Relaxed point defects in Cu2Nb8O21 (C2/m)

Each is one defect in a periodic cell, named by the atoms that it adds and removes. Nearby atoms may have rearranged, and its site needn't be the most stable one. Unless it was free, the lattice is the bulk crystal's, which may come from another functional.

One interstitial Al atom (AlCu6Nb24O63, charge +3), loosely relaxed in r2SCAN:
94
Lattice="-1.8122 0 10.0304 10.5738 0 -0.0021 5.2869 9.6492 -0.001" pbc="T T T"
Cu 10.561 1.665 0.008
Cu 5.312 4.807 0.002
Cu 10.58 8.057 -0.002
Nb 7.97 0.013 0.6
Nb 2.561 3.247 0.645
Nb 7.832 6.44 0.649
O 13.279 7.628 1.038
O 9.906 0.029 1.085
O 2.487 1.176 1.076
O 7.903 2.058 1.061
O 4.559 3.202 1.075
O 11.262 3.25 1.116
O 8.058 4.403 1.072
O 2.705 5.29 1.064
O 5.976 6.433 1.086
O 9.898 6.451 1.072
O 8.064 8.503 1.089
O 11.31 9.638 1.06
Nb 2.684 0.047 2.715
O 7.991 0.016 2.745
Nb 8.012 3.221 2.725
O 7.958 6.424 2.741
Nb 13.301 6.46 2.72
O 2.663 3.213 2.755
O 4.282 1.185 2.991
Nb 10.042 6.346 3.026
Nb 6.063 0.062 3.12
O 9.582 2.019 3.081
Nb 4.715 3.239 3.139
O 6.41 4.403 3.103
O 11.72 5.226 3.132
O 4.274 7.646 3.112
O 11.701 7.612 3.072
O 6.439 8.451 3.121
Nb -0.521 0.002 3.168
O 6.433 2.029 3.165
O 9.549 4.422 3.214
O 4.255 5.236 3.177
O 9.569 8.45 3.178
O 1.171 1.172 3.306
Nb 11.28 3.217 3.378
Nb 5.98 6.423 3.366
O 7.955 3.207 4.844
O 13.218 6.451 4.86
O 9.661 0.006 5.007
O 4.376 3.104 5.003
O 9.659 6.691 5.003
Al 9.668 8.477 5.005
O 8.17 9.478 4.968
O 11.155 9.498 5.037
O 6.105 6.471 5.149
O 11.369 3.232 5.166
Nb 8.043 3.212 6.633
Nb 2.77 6.42 6.645
O 7.579 1.177 6.746
O 2.312 2.029 6.812
O 9.77 4.41 6.785
O 4.502 5.224 6.846
O 7.602 5.229 6.843
O 9.764 8.437 6.83
Nb 2.686 0.057 6.883
O 9.748 2.009 6.941
Nb 4.037 3.23 6.867
O 2.346 4.403 6.932
O 4.47 7.635 6.886
O 12.881 8.455 6.863
Nb 14.555 9.641 6.851
O 4.459 1.175 6.996
Nb 9.281 6.338 6.975
O 7.625 7.615 6.965
O 0.759 0.008 7.269
Nb 6.062 0.045 7.296
Nb 0.739 3.219 7.286
O 6.084 3.208 7.252
O 11.367 6.413 7.264
Nb 6.022 6.457 7.286
O -1.154 0.023 8.93
O 6.194 1.177 8.939
O 0.877 2.057 8.95
O 4.192 3.197 8.934
O 8.054 3.236 8.89
O 11.247 4.399 8.939
O 6.084 5.29 8.941
O 2.771 6.437 8.924
O 9.427 6.452 8.93
O 11.288 8.5 8.915
O 8.025 9.637 8.944
O 6.015 7.628 8.972
Nb 0.782 0.009 9.413
Nb 6.18 3.243 9.368
Nb 11.491 6.437 9.358
Cu 3.38 1.613 9.999
Cu 8.755 4.818 10.002
Cu 3.457 8.043 10.014

One interstitial Al atom (AlCu6Nb24O63, charge +1), loosely relaxed in r2SCAN:
94
Lattice="-1.8122 0 10.0304 10.5738 0 -0.0021 5.2869 9.6492 -0.001" pbc="T T T"
Cu 5.41 1.56 0.007
Cu 5.281 4.797 0.007
Cu 10.718 7.988 0.052
Nb 2.59 3.114 0.577
Nb 7.851 6.429 0.597
Nb 13.099 9.61 0.676
O 2.522 1.109 1.032
O 4.506 3.191 1.035
O 8.049 8.446 0.983
O 9.848 0.002 1.068
O 7.926 2.025 1.079
O 11.257 3.193 1.113
O 7.937 4.363 1.075
O 13.22 5.202 1.066
O 5.979 6.41 1.065
O 9.855 6.354 1.053
O 13.224 7.55 1.084
O 11.204 9.606 1.099
Al 7.982 9.51 2.522
Nb 7.882 3.195 2.728
Nb 13.252 6.403 2.733
O 7.92 6.473 2.709
O 13.186 9.644 2.734
O 2.597 3.226 2.826
O 6.285 1.996 3.046
O 6.466 8.526 3.026
O 4.035 1.17 3.125
O 9.516 2.017 3.093
Nb 4.682 3.237 3.101
Nb 11.055 3.294 3.125
O 4.253 5.234 3.109
O 11.597 5.266 3.052
Nb 9.94 6.525 3.092
O 4.254 7.639 3.113
O 9.471 8.491 3.075
Nb 4.79 9.645 3.073
O 6.418 4.435 3.178
O 9.415 4.437 3.193
O 11.672 7.635 3.182
O 1.192 1.221 3.261
Nb 5.98 6.491 3.322
Nb 11.16 9.627 3.356
Nb 2.745 2.028 4.605
O 7.891 3.076 4.847
O 2.654 6.303 4.864
O 14.896 9.62 4.939
O 2.753 0.085 5.013
O 1.083 3.199 4.987
O 9.65 6.458 4.979
O 4.471 3.152 5.084
O 6.121 6.462 5.116
O 6.025 0.054 5.151
Nb 8.116 3.138 6.624
O 2.322 1.929 6.716
O 9.854 4.337 6.696
Nb 2.818 6.367 6.659
O 9.868 1.952 6.798
O 7.691 5.171 6.833
Nb 9.392 6.354 6.831
O 4.517 7.556 6.847
O 12.938 8.389 6.808
Nb 4.089 9.565 6.785
O 7.703 1.13 6.893
O 4.549 5.176 6.887
O 7.697 7.547 6.867
O 9.865 8.373 6.931
Nb 8.138 9.488 6.892
O 4.508 1.127 7.024
Nb 4.117 3.157 7.004
O 2.403 4.335 6.978
Nb 0.779 3.196 7.249
Nb 6.091 6.354 7.249
O 6.103 9.548 7.243
O 6.169 3.148 7.301
O 11.412 6.339 7.254
Nb 11.415 9.605 7.308
O 2.74 0.01 8.935
O 0.89 2.014 8.886
O 8.184 3.189 8.875
O 11.208 4.317 8.936
O 6.159 5.215 8.928
O 2.757 6.354 8.911
O 9.477 6.434 8.911
O 6.1 7.542 8.883
O 4.152 9.601 8.9
O 6.193 1.12 8.972
O 4.275 3.177 9.03
O 11.461 8.433 8.96
Nb 6.298 3.179 9.403
Nb 11.46 6.373 9.383
Nb 6.086 9.593 9.375
Cu 8.652 1.561 9.95
Cu 8.632 4.819 9.914
Cu 3.477 7.998 9.978

One interstitial Al atom (AlCu6Nb24O63, charge -1), loosely relaxed in r2SCAN:
94
Lattice="-1.8122 0 10.0304 10.5738 0 -0.0021 5.2869 9.6492 -0.001" pbc="T T T"
Cu 10.695 4.677 0.027
Cu 5.265 4.992 0.043
Cu 10.558 1.608 0.063
O 8.746 8.292 0.511
Nb 7.954 6.414 0.563
Nb 2.598 3.078 0.704
Nb 13.235 9.633 0.664
O 9.876 0.007 1.13
O 2.675 0.91 1.126
O 7.916 2.05 1.092
O 4.579 3.399 1.137
O 7.943 4.383 1.077
O 13.212 5.216 1.133
O 9.949 6.152 1.143
O 6.062 6.505 1.093
O 13.29 7.568 1.111
Al 4.32 0.082 1.168
O 11.285 3.117 1.186
O 11.355 9.569 1.182
Nb 8.005 3.237 2.745
O 7.993 6.508 2.688
O 7.982 0.003 2.776
O 2.68 3.109 2.82
Nb 13.308 6.403 2.757
O 4.396 1.162 2.857
O 9.575 8.558 2.859
O 6.526 8.53 3.027
O 9.557 2.063 3.076
Nb 10.024 6.472 3.066
O 4.322 7.636 3.125
Nb -0.559 0.015 3.2
O 6.458 2.045 3.227
Nb 4.769 3.246 3.202
O 6.445 4.452 3.2
O 9.512 4.459 3.249
O 11.695 5.249 3.151
O 4.29 5.251 3.213
O 11.727 7.629 3.226
Nb 6.029 6.48 3.301
Nb 2.662 0.192 3.429
Nb 11.224 3.282 3.411
Nb 11.371 9.639 3.416
O 1.054 1.244 3.525
O 9.421 0.024 4.931
O 7.979 3.188 4.869
O 2.643 6.359 4.868
O 4.345 3.058 5.023
O 9.603 6.624 4.99
O 6.218 6.583 5.1
O 11.395 3.317 5.196
O 8.15 9.555 5.194
O 11.228 9.648 5.205
Nb 8.083 3.199 6.66
O 7.657 5.246 6.731
Nb 2.776 6.412 6.662
O 4.46 7.607 6.659
O 7.585 1.196 6.849
O 9.791 2 6.814
O 4.527 5.193 6.841
Nb 9.354 6.407 6.823
O 12.859 8.417 6.843
Nb 4.034 3.198 6.919
O 2.367 4.39 6.938
O 9.804 4.411 6.899
Nb 14.58 9.618 6.889
O 2.316 2.011 6.962
O 6.005 9.597 7.024
O 4.495 1.215 7.102
O 9.788 8.425 7.123
Nb 2.754 0 7.206
Nb 6.016 6.406 7.197
Nb 0.747 3.194 7.335
O 6.131 3.22 7.282
O 11.387 6.387 7.279
O 7.653 7.576 7.251
Nb 11.345 9.639 7.335
O -1.396 0.068 8.886
O 8.141 3.179 8.907
O 6.392 5.295 8.933
O 2.772 6.461 8.904
O 5.506 7.494 8.869
O 6.113 1.156 9.01
O 0.562 1.982 8.973
O 4.327 3.508 8.972
O 0.894 4.299 9.025
O 9.553 6.256 8.957
O 11.424 8.465 9.023
Nb 5.99 9.545 9.105
O 2.759 0.454 9.318
Cu 8.386 7.711 9.345
Nb 6.263 3.219 9.389
Nb 11.491 6.388 9.425
Cu 3.318 2.131 9.839
Cu 3.609 8.078 10.02

One interstitial Al atom (AlCu6Nb24O63, atomic moments summing to 0.9 μB), loosely relaxed in r2SCAN:
94
Lattice="-1.8122 0 10.0304 10.5738 0 -0.0021 5.2869 9.6492 -0.001" pbc="T T T"
Cu 5.4 1.558 0.009
Cu 5.262 4.798 0.001
Cu 10.716 7.988 0.047
Nb 2.591 3.116 0.567
Nb 7.857 6.426 0.596
Nb 13.104 9.614 0.673
O 2.525 1.096 1.032
O 4.525 3.198 1.044
O 8.047 8.436 0.989
O 7.937 2.025 1.079
O 11.244 3.186 1.116
O 7.928 4.361 1.074
O 13.218 5.21 1.067
O 5.98 6.406 1.065
O 9.855 6.351 1.051
O 13.227 7.556 1.084
O 11.208 9.606 1.101
O 15.136 9.645 1.066
Al 7.981 9.509 2.528
Nb 7.883 3.195 2.732
Nb 13.249 6.403 2.732
O 7.919 6.469 2.713
O 13.188 9.642 2.734
O 2.595 3.223 2.822
O 6.292 1.99 3.045
O 6.465 8.521 3.028
O 4.038 1.17 3.122
O 9.51 2.012 3.103
Nb 4.68 3.233 3.089
Nb 11.06 3.287 3.113
O 4.25 5.238 3.119
O 11.601 5.264 3.066
Nb 9.94 6.518 3.102
O 4.254 7.639 3.112
O 9.471 8.493 3.075
Nb 4.789 9.648 3.077
O 6.417 4.434 3.177
O 9.414 4.435 3.187
O 11.672 7.635 3.178
O 1.19 1.215 3.259
Nb 5.978 6.488 3.316
Nb 11.155 9.627 3.35
Nb 2.747 2.032 4.609
O 7.887 3.08 4.848
O 2.655 6.312 4.869
O 14.901 9.609 4.944
O 2.753 0.081 5.005
O 1.085 3.192 4.995
O 9.655 6.461 4.979
O 6.023 0.051 5.149
O 4.489 3.14 5.084
O 6.116 6.462 5.113
Nb 8.117 3.143 6.627
O 2.331 1.933 6.716
O 9.846 4.336 6.681
Nb 2.817 6.368 6.666
O 9.859 1.955 6.799
O 7.685 5.174 6.832
Nb 9.388 6.357 6.837
O 4.517 7.557 6.848
O 12.936 8.393 6.809
Nb 4.087 9.572 6.793
O 7.695 1.134 6.886
O 4.552 5.179 6.885
O 7.693 7.554 6.854
O 9.862 8.378 6.93
Nb 8.135 9.503 6.896
O 4.512 1.131 7.026
Nb 4.119 3.162 6.997
O 2.407 4.34 6.98
Nb 0.778 3.201 7.249
Nb 6.094 6.362 7.247
O 6.101 9.556 7.244
O 6.17 3.152 7.302
O 11.411 6.344 7.253
Nb 11.411 9.605 7.306
O 0.913 2.012 8.884
O 8.182 3.187 8.873
O 11.185 4.323 8.932
O 6.157 5.215 8.926
O 2.763 6.361 8.905
O 9.472 6.432 8.912
O 6.103 7.54 8.884
O 4.144 9.595 8.895
O 8.034 9.643 8.936
O 6.196 1.122 8.97
O 4.279 3.174 9.03
O 11.46 8.437 8.96
Nb 6.295 3.181 9.403
Nb 11.455 6.373 9.387
Nb 6.088 9.597 9.386
Cu 8.637 4.811 9.923
Cu 8.665 1.558 9.952
Cu 3.48 7.995 9.979

One interstitial Na atom (Cu6NaNb24O63, charge -1), loosely relaxed in r2SCAN:
94
Lattice="-1.8122 0 10.0304 10.5738 0 -0.0021 5.2869 9.6492 -0.001" pbc="T T T"
Cu 5.303 1.645 0.032
Cu 10.686 4.807 0.007
Cu 5.405 4.855 0.035
Cu 10.631 8.012 0.067
Nb 7.667 0.006 0.622
Nb 2.63 3.178 0.64
Nb 7.915 6.464 0.643
O 9.597 0.005 0.973
O 2.787 1.147 1.05
O 7.774 2.072 1.067
O 4.623 3.246 1.097
O 11.342 3.235 1.074
O 8.055 4.397 1.067
O 2.812 5.255 1.059
O 6.055 6.431 1.084
O 9.92 6.393 1.103
O 13 7.573 1.056
O 8.153 8.483 1.065
Na 6.28 9.529 1.096
O 11.102 9.648 1.195
O 7.865 0.001 2.74
Nb 7.97 3.239 2.73
Nb 13.261 6.41 2.719
O 2.679 3.187 2.761
O 7.973 6.462 2.764
Nb 2.809 0.004 2.884
O 1.054 1.154 2.993
O 6.357 8.484 3.039
O 9.49 2.008 3.096
O 6.439 4.444 3.148
O 9.559 4.388 3.139
O 11.719 5.202 3.107
Nb 10.032 6.412 3.147
O 4.205 7.655 3.05
Nb 9.899 0.005 3.217
O 4.284 1.244 3.205
O 6.414 2.043 3.199
Nb 4.739 3.245 3.159
O 4.28 5.272 3.154
O 11.709 7.602 3.24
Nb 11.25 3.166 3.312
Nb 5.968 6.482 3.321
O 9.58 8.417 3.251
Nb 5.978 0.002 3.401
O 2.607 0.008 4.878
O 7.977 3.184 4.888
O 2.704 6.429 4.88
O 4.392 3.286 5.02
O 9.672 6.353 5.014
O -0.905 0.001 5.058
O 0.827 3.154 5.109
O 6.106 6.504 5.118
O 6.202 0.031 5.185
Nb 8.116 3.212 6.673
Nb 2.826 6.43 6.668
Nb 8.142 9.648 6.678
O 4.549 1.207 6.782
O 7.661 5.235 6.826
O 9.845 8.432 6.8
O 2.397 2.026 6.873
O 9.839 2.006 6.9
Nb 4.079 3.228 6.87
O 2.375 4.415 6.853
O 9.824 4.39 6.878
O 4.543 5.245 6.9
Nb 9.365 6.416 6.86
O 4.543 7.627 6.901
O 7.688 7.628 6.904
O 12.967 8.457 6.938
Nb 4.104 9.638 6.938
O 7.688 1.194 7.02
Nb 6.072 0.008 7.269
Nb 0.816 3.203 7.273
O 6.124 3.218 7.268
Nb 6.102 6.438 7.273
O 11.408 6.42 7.261
O 6.18 9.644 7.263
O 2.971 0.024 8.868
O 5.959 1.175 8.941
O 0.867 2.031 8.938
O 4.183 3.26 8.938
O 8.067 3.285 8.913
O 0.827 4.353 8.941
O 6.156 5.295 8.942
O 2.779 6.365 8.905
O 9.464 6.412 8.928
O 6.123 7.62 8.948
O 11.336 8.481 8.933
O -1 0.018 9.009
Nb 6.397 9.645 9.342
Nb 6.162 3.239 9.383
Nb 11.446 6.401 9.379
Cu 2.999 8.132 9.619
Cu 8.366 1.562 9.697

One interstitial Na atom (Cu16NaNb64O168, charge +1), loosely relaxed in r2SCAN:
249
Lattice="-8.7616 0 -10.0284 -12.386 0 10.0325 -1.8122 12.8655 10.0304" pbc="T T T"
O -11.404 0 -7.272
O -7.656 1.204 -6.869
O -9.8 2.025 -6.865
O -11.373 3.205 -5.142
O -9.657 6.408 -5.015
O -13.237 0.012 -4.878
O -7.944 3.324 -4.93
Na -7.875 1.18 -4.707
Nb -11.231 3.196 -3.355
O -9.473 1.99 -3.197
O -6.408 2.002 -3.177
O -11.67 5.229 -3.152
O -14.814 1.192 -3.136
O -11.665 1.175 -3.126
O -4.223 1.181 -3.105
O -9.531 4.399 -3.112
O -6.378 4.396 -3.102
Nb -9.984 6.429 -3.144
O -13.207 3.201 -2.762
O -7.928 6.417 -2.759
Nb -7.968 3.273 -2.702
O -9.857 0.003 -1.091
O -5.979 0.004 -1.084
O -13.241 1.161 -1.075
O -2.641 1.16 -1.076
O -7.946 2.062 -1.081
O -15.127 3.21 -1.078
O -11.252 3.205 -1.106
O -4.562 3.207 -1.083
O -13.221 5.255 -1.075
O -9.846 6.431 -1.084
O -13.233 7.587 -1.074
O -7.949 8.486 -1.074
O -11.25 9.641 -1.103
O -7.964 4.398 -1.049
Nb -7.865 0.001 -0.652
Nb -13.13 3.21 -0.645
Nb -7.852 6.447 -0.634
Cu -15.856 1.603 -0.001
Cu -10.568 1.611 0.013
Cu -5.223 1.614 0.011
Cu -15.848 4.822 0.006
Cu -10.571 4.822 -0.001
Cu -5.229 4.825 0.025
Cu -10.564 8.039 0.011
Cu -10.559 11.249 -0.013
Nb -18.555 3.217 0.645
Nb -7.991 3.221 0.665
Nb -13.283 6.425 0.652
Nb -8.003 9.653 0.655
O -15.172 0 1.113
O -11.297 -0.001 1.08
O -18.489 1.163 1.088
O -7.903 1.165 1.069
O -13.188 2.047 1.08
O -2.572 2.042 1.077
O -16.572 3.211 1.088
O -9.871 3.22 1.109
O -6.002 3.218 1.09
O -13.193 4.377 1.082
O -2.683 4.375 1.077
O -7.881 5.278 1.088
O -15.16 6.429 1.107
O -11.288 6.432 1.09
O -4.606 6.442 1.113
O -7.92 7.609 1.091
O -13.183 8.478 1.082
O -9.878 9.653 1.115
O -13.192 10.813 1.081
O -11.285 12.861 1.07
Nb -7.886 0.004 2.741
Nb -13.169 3.214 2.744
Nb -2.604 3.212 2.741
Nb -18.453 6.444 2.739
Nb -13.174 9.64 2.744
O -13.216 0.004 2.766
O -18.503 3.236 2.754
O -7.922 3.22 2.769
O -13.211 6.434 2.767
Nb -7.882 6.437 2.753
O -7.93 9.662 2.773
Nb -11.155 0.003 3.139
O -9.464 1.195 3.139
O -6.336 1.199 3.142
O -14.763 2.029 3.137
O -11.617 2.019 3.141
O -4.18 2.02 3.125
O -11.62 4.415 3.143
O -1.064 4.433 3.099
O -16.905 5.236 3.147
O -9.467 5.245 3.141
O -20.058 5.271 3.094
O -16.908 7.634 3.147
O -14.757 8.459 3.141
O -11.615 8.454 3.15
Nb -16.443 9.653 3.147
O -14.752 10.843 3.148
O -11.626 10.842 3.141
O -9.48 11.691 3.142
Nb -11.193 12.848 3.094
O -16.922 1.205 3.156
Nb -16.444 3.224 3.151
Nb -5.868 3.222 3.155
O -14.753 4.406 3.152
O -4.175 4.405 3.172
O -6.33 5.235 3.154
Nb -11.154 6.434 3.151
O -9.463 7.628 3.165
O -6.336 7.637 3.153
Nb -5.869 9.652 3.153
Nb -20.491 3.28 3.289
Nb -15.193 0.009 3.365
Nb -9.906 3.221 3.359
Nb -15.189 6.433 3.36
Nb -4.62 6.437 3.364
Nb -9.903 9.653 3.366
O -13.193 3.204 4.882
O -18.495 6.408 4.886
O -7.905 6.42 4.89
O -13.198 9.633 4.888
O -7.882 12.821 4.946
O -16.776 3.199 5.023
O -6.186 3.202 5.021
O -11.479 6.431 5.019
O -16.766 9.65 5.015
O -6.194 9.656 5.024
O -11.475 12.831 5.01
O -9.759 3.219 5.148
O -15.047 6.438 5.15
O -15.048 0.014 5.154
O -4.472 6.441 5.155
O -9.751 9.682 5.159
Nb -13.045 3.213 6.671
Nb -18.339 6.43 6.675
Nb -7.764 6.418 6.679
Nb -13.061 9.626 6.678
Nb -2.468 9.636 6.672
Nb -18.338 12.859 6.673
Nb -7.678 12.802 6.757
O -13.472 1.186 6.888
O -11.328 2.013 6.888
O -8.2 2.019 6.886
Nb -17.082 3.2 6.891
Nb -6.511 3.209 6.893
O -11.334 4.408 6.889
O -8.198 4.398 6.895
O -16.622 5.221 6.889
O -13.489 5.233 6.877
O -6.043 5.222 6.895
Nb -11.799 6.421 6.889
O -16.63 7.62 6.881
O -13.491 7.611 6.907
O -6.047 7.612 6.897
O -2.905 7.611 6.891
O -21.901 8.441 6.887
O -11.333 8.441 6.893
O -8.203 8.444 6.884
O -18.78 8.451 6.883
Nb -17.088 9.64 6.886
Nb -6.492 9.611 6.895
O -18.774 10.833 6.891
O -11.356 10.831 6.905
O -8.162 10.814 6.947
O -5.996 11.637 6.903
O -16.624 11.66 6.89
O -13.512 11.657 6.881
Nb -11.836 12.821 6.905
O -15.028 3.204 7.27
Nb -9.782 3.21 7.288
Nb -15.076 6.422 7.291
O -9.742 6.422 7.271
Nb -4.488 6.416 7.291
Nb -20.356 9.649 7.291
O -15.038 9.632 7.271
Nb -9.783 9.639 7.293
O -4.44 9.624 7.273
O -9.728 12.827 7.255
Nb -15.087 12.861 7.296
Nb -4.457 12.862 7.293
O -13.071 3.213 8.923
O -18.366 6.427 8.93
O -11.66 6.432 8.95
O -7.789 6.428 8.93
O -9.757 8.482 8.95
O -16.962 9.648 8.946
O -13.091 9.642 8.932
O -18.361 12.863 8.928
O -9.754 2.047 8.954
O -9.768 4.377 8.953
O -15.023 5.261 8.953
O -15.092 7.592 8.957
O -6.357 9.642 8.957
O -20.337 10.814 8.96
O -9.781 10.816 8.953
O -15.055 11.695 8.954
O -4.446 11.695 8.954
Nb -14.942 3.215 9.385
Nb -9.666 6.43 9.382
Nb -14.968 9.643 9.385
Nb -4.363 9.638 9.386
Nb -20.235 12.863 9.386
Cu -12.368 1.605 10.019
Cu -12.398 4.826 10.017
Cu -17.724 8.042 10.011
Cu -12.391 8.039 10.035
Cu -7.095 8.035 10.031
Cu -7.091 11.25 10.041
Cu -17.67 11.257 10.039
Cu -12.395 11.252 10.029
Nb -15.118 6.432 10.681
Nb -9.816 9.65 10.679
Nb -15.109 12.863 10.683
Nb -4.543 12.86 10.67
O -11.687 3.219 11.117
O -9.701 5.268 11.105
O -13.122 6.43 11.108
O -9.719 7.601 11.107
O -15.013 8.484 11.111
O -11.69 9.648 11.131
O -7.82 9.646 11.115
O -18.394 9.653 11.127
O -15.016 10.816 11.111
O -20.282 11.702 11.115
O -9.715 11.707 11.101
O -6.413 12.862 11.136
O -15.034 6.445 12.794
Nb -14.99 9.656 12.773
O -9.737 9.657 12.79
Nb -20.262 12.856 12.774
Nb -12.98 6.458 13.171
O -11.278 7.636 13.175
O -16.57 8.464 13.181
O -13.434 8.459 13.17
O -16.568 10.846 13.186
O -13.434 10.852 13.168
O -18.718 11.673 13.178
O -11.279 11.679 13.165
O -8.147 11.671 13.171
Nb -11.716 9.657 13.387
Nb -6.441 12.864 13.393
O -15.002 9.641 14.916
O -9.72 12.86 14.912
O -13.281 12.863 15.042
O -11.573 9.656 15.176
O -13.141 10.84 16.918
O -15.288 11.665 16.911
Nb -13.595 12.858 16.91
O -11.548 12.859 17.3
O -13.468 12.86 18.973

One interstitial Ni atom (Cu6Nb24NiO63, charge +2, atomic moments summing to 1.9 μB), loosely relaxed in r2SCAN:
94
Lattice="-1.8122 0 10.0304 10.5738 0 -0.0021 5.2869 9.6492 -0.001" pbc="T T T"
Cu 10.503 1.609 0.028
Cu 5.365 4.817 0.03
Cu 5.353 8.016 0.006
Nb 2.555 3.207 0.632
Nb 7.862 6.433 0.645
Nb 13.154 9.647 0.638
O 2.71 5.256 1.047
O 9.852 0.005 1.115
O 2.571 1.163 1.079
O 7.976 2.045 1.089
O 4.553 3.194 1.069
O 11.259 3.247 1.107
O 7.968 4.386 1.081
O 5.98 6.424 1.102
O 9.871 6.455 1.084
O 13.185 7.591 1.058
O 7.962 8.486 1.076
O 11.269 9.641 1.095
Nb 2.665 0 2.734
O 2.637 3.243 2.747
Nb 7.982 3.228 2.745
Nb 13.28 6.403 2.686
O 7.939 6.449 2.758
O 13.198 9.641 2.788
Nb 10.019 0.038 3.131
O 4.191 1.236 3.107
O 6.364 2.048 3.078
Nb 4.692 3.256 3.133
O 9.533 4.435 3.14
O 4.241 5.254 3.149
O 11.696 5.275 3.148
Nb 9.992 6.445 3.122
O 4.253 7.644 3.051
O 9.526 8.476 3.126
Nb 5.859 0.083 3.229
O 1.106 1.201 3.208
O 9.53 2.028 3.176
O 6.397 4.421 3.151
O 11.7 7.66 3.216
O 6.393 8.473 3.162
Nb 11.248 3.242 3.359
Nb 5.966 6.443 3.363
Ni 13.004 8.5 4.814
O 7.927 3.179 4.881
O 2.763 6.552 4.894
O 7.973 9.642 4.876
O 4.387 3.203 5
O 9.662 6.451 5.003
O 14.713 9.504 4.989
O 6.175 0.063 5.083
O 11.403 3.238 5.145
O 6.088 6.472 5.153
Nb 8.096 3.199 6.667
Nb 8.119 9.633 6.657
O 4.536 1.181 6.824
O 9.835 1.985 6.803
O 2.389 4.393 6.826
Nb 2.854 6.354 6.77
O 12.92 8.429 6.799
O 2.385 2.011 6.923
Nb 4.084 3.198 6.873
O 9.809 4.387 6.906
O 4.56 5.21 6.897
O 7.666 5.23 6.859
Nb 9.363 6.405 6.853
O 7.688 7.621 6.896
O 9.85 8.434 6.903
Nb -1.178 0.006 6.98
O 7.683 1.164 6.986
O 4.517 7.611 6.952
Nb 6.056 0.03 7.313
Nb 0.795 3.197 7.272
O 6.126 3.186 7.27
Nb 6.107 6.437 7.294
O 11.417 6.395 7.256
O 6.126 9.634 7.254
O 2.802 0.022 8.924
O 0.691 2.026 8.937
O 8.063 3.189 8.926
O 4.193 3.255 8.931
O 0.905 4.359 8.933
O 6.136 5.269 8.95
O 2.798 6.435 8.904
O 9.506 6.427 8.943
O 11.512 8.498 8.944
O 5.949 1.169 8.975
O 6.144 7.607 8.957
O 4.168 9.6 8.969
Nb 0.933 0 9.394
Nb 6.185 3.217 9.388
Nb 11.472 6.415 9.356
Cu 3.308 1.643 9.95
Cu 8.772 4.825 10.014
Cu 8.814 8.046 10.018

One interstitial Ni atom (Cu6Nb24NiO63, charge +4, atomic moments summing to 2 μB), relaxed in r2SCAN:
94
Lattice="-1.8122 0 10.0304 10.5738 0 -0.0021 5.2869 9.6492 -0.001" pbc="T T T"
Cu 5.384 4.814 0.032
Cu 10.519 4.822 -0.002
Nb 7.914 0.016 0.643
Nb 2.598 3.216 0.635
Nb 7.887 6.444 0.644
O 2.786 5.264 1.04
O 5.984 0.021 1.082
O 9.88 0.005 1.055
O 2.67 1.171 1.065
O 7.968 2.076 1.068
O 4.602 3.201 1.073
O 11.283 3.239 1.074
O 7.987 4.41 1.074
O 5.984 6.431 1.083
O 9.895 6.464 1.069
O 13.113 7.595 1.065
O 7.939 8.49 1.059
Nb 2.685 0.005 2.735
O 7.945 0.057 2.723
Nb 7.997 3.244 2.745
O 2.661 3.267 2.74
Nb 13.31 6.409 2.695
O 7.952 6.468 2.76
Nb 10.011 0.044 3.138
O 4.225 1.245 3.127
O 9.556 2.05 3.125
O 6.389 2.066 3.114
O 6.408 4.439 3.145
O 11.675 5.302 3.057
O 4.238 7.665 3.065
O 6.392 8.483 3.118
O 9.576 8.487 3.052
Nb 5.925 0.11 3.207
O 1.128 1.216 3.159
Nb 4.708 3.264 3.152
O 9.528 4.452 3.163
O 4.256 5.269 3.169
Nb 9.97 6.45 3.158
O 11.751 7.689 3.299
Nb 11.266 3.252 3.355
Nb 5.966 6.468 3.371
O 7.945 3.174 4.877
O 2.667 6.464 4.917
O 7.988 9.599 4.861
O 4.387 3.223 5.008
O 9.719 6.494 5.023
Ni 12.323 8.046 5.008
O 14.916 9.596 4.99
O 11.412 3.271 5.137
O 11.404 9.627 5.1
O 6.083 6.492 5.156
Nb 8.104 9.625 6.645
Nb 8.091 3.191 6.659
O 12.892 8.404 6.718
O 4.528 1.174 6.846
O 9.829 1.991 6.844
Nb 2.858 6.334 6.811
O 2.375 2.004 6.878
Nb 4.075 3.18 6.862
O 2.394 4.377 6.903
O 9.8 4.393 6.893
O 4.558 5.198 6.895
O 7.655 5.227 6.857
Nb 9.345 6.399 6.878
O 7.678 7.611 6.903
Nb 4.101 9.643 6.858
O 7.681 1.142 6.961
O 4.494 7.605 6.959
O 9.832 8.427 6.952
Nb 6.047 0.033 7.321
Nb 0.786 3.199 7.272
O 6.121 3.176 7.277
Nb 6.098 6.439 7.282
O 11.411 6.385 7.292
O 6.117 9.625 7.256
O 2.796 0.014 8.935
O 0.779 2.033 8.943
O 4.179 3.241 8.946
O 8.073 3.203 8.94
O 0.823 4.366 8.95
O 2.8 6.421 8.935
O 11.534 8.496 8.95
O 4.171 9.625 8.946
O 5.992 1.179 8.978
O 6.119 5.273 8.953
O 9.478 6.437 8.962
O 6.121 7.603 8.958
Nb 0.896 0 9.374
Nb 6.182 3.227 9.382
Nb 11.443 6.424 9.372
Cu 3.407 1.629 9.985
Cu 8.827 1.617 10.015
Cu 3.55 8.031 10.021
Cu 8.713 8.061 10.026
